Relaxed crystal structures

PdCl2 (R-3m), relaxed in r2SCAN+rVV10:
{"group": "R-3m", "cell": {"a": 3.658, "c": 16.926}, "sites": [["Pd", "3a", 0, 0, 0], ["Cl", "6c", 0, 0, 0.2519]]}

PdCl2 (P42/m), relaxed in r2SCAN+rVV10:
{"group": "P4_2/m", "cell": {"a": 6.497, "c": 6.742}, "sites": [["Pd", "2e", 0, 0, 0.25], ["Pd", "2d", 0.5, 0, 0], ["Cl", "8k", 0.314, 0.1676, 0.2439]]}

PdCl2 (P42/nmc), relaxed in r2SCAN+rVV10:
{"group": "P4_2/nmc", "origin": 1, "cell": {"a": 3.43, "c": 11.7}, "sites": [["Pd", "2a", 0, 0, 0], ["Cl", "4d", 0, 0.5, 0.1423]]}

PdCl2 (P-3), relaxed in r2SCAN+rVV10:
{"group": "P-3", "cell": {"a": 7.545, "c": 5.57}, "sites": [["Pd", "1a", 0, 0, 0], ["Pd", "3e", 0.5, 0, 0], ["Cl", "2d", "1/3", "2/3", 0.847], ["Cl", "6g", 0.2344, 0.9293, 0.2579]]}

PdCl2 (Cccm), relaxed in r2SCAN+rVV10:
{"group": "Cccm", "cell": {"a": 11.844, "b": 9.826, "c": 6.794}, "sites": [["Pd", "4a", 0, 0, 0.25], ["Pd", "4e", 0.25, 0.25, 0], ["Pd", "4b", 0, 0.5, 0.25], ["Cl", "16m", 0.1358, 0.1699, 0.2591], ["Cl", "8l", 0.3677, 0.9934, 0]]}

PdCl2 (P-1), relaxed in r2SCAN+rVV10:
{"group": "P-1", "cell": {"a": 6.264, "b": 6.658, "c": 7.195, "alpha": 69.44, "beta": 74.19, "gamma": 87.68}, "sites": [["Pd", "1a", 0, 0, 0], ["Pd", "1c", 0, 0.5, 0], ["Pd", "2i", 0.43, 0.1661, 0.2313], ["Cl", "2i", 0.1283, 0.9461, 0.2823], ["Cl", "2i", 0.649, 0.8794, 0.2245], ["Cl", "2i", 0.215, 0.4569, 0.2268], ["Cl", "2i", 0.7019, 0.3481, 0.2831]]}

PdCl2 (Imma), relaxed in r2SCAN+rVV10:
{"group": "Imma", "cell": {"a": 11.721, "b": 6.766, "c": 9.992}, "sites": [["Pd", "4a", 0, 0, 0], ["Pd", "4b", 0, 0, 0.5], ["Pd", "4c", 0.25, 0.25, 0.25], ["Cl", "16j", 0.1368, 0.9945, 0.1673], ["Cl", "8i", 0.3672, 0.25, 0.9742]]}

PdCl2 (Imma), relaxed in r2SCAN+rVV10:
{"group": "Imma", "cell": {"a": 9.95, "b": 6.8, "c": 11.824}, "sites": [["Pd", "4a", 0, 0, 0], ["Pd", "4b", 0, 0, 0.5], ["Pd", "4c", 0.25, 0.25, 0.25], ["Cl", "16j", 0.1681, 0.9942, 0.1362], ["Cl", "4e", 0, 0.25, 0.3685], ["Cl", "4e", 0, 0.25, 0.6331]]}

PdCl2 (P21/c), relaxed in r2SCAN+rVV10:
{"group": "P2_1/c", "cell": {"a": 6.583, "b": 5.498, "c": 8.419, "beta": 119.76}, "sites": [["Pd", "2a", 0, 0, 0], ["Pd", "2d", 0.5, 0, 0.5], ["Cl", "4e", 0.1992, 0.2906, 0.3769], ["Cl", "4e", 0.6639, 0.1894, 0.7833]]}

PdCl2 (Cm), relaxed in r2SCAN+rVV10:
{"group": "Cm", "cell": {"a": 15.401, "b": 6.808, "c": 7.724, "beta": 99.71}, "sites": [["Pd", "4b", 0, 0.2201, 0], ["Pd", "2a", 0.2534, 0, 0.0083], ["Pd", "2a", -0.0005, 0, 0.4991], ["Pd", "4b", 0.2522, 0.2514, 0.4924], ["Cl", "4b", 0.152, 0.249, 0.0291], ["Cl", "4b", 0.8474, 0.2379, 0.9668], ["Cl", "4b", 0.0164, 0.2522, 0.3026], ["Cl", "4b", 0.9842, 0.2514, 0.6968], ["Cl", "2a", 0.33, 0, 0.3849], ["Cl", "2a", 0.8067, 0, 0.3381], ["Cl", "2a", 0.1935, 0, 0.6369], ["Cl", "2a", 0.6779, 0, 0.6107]]}
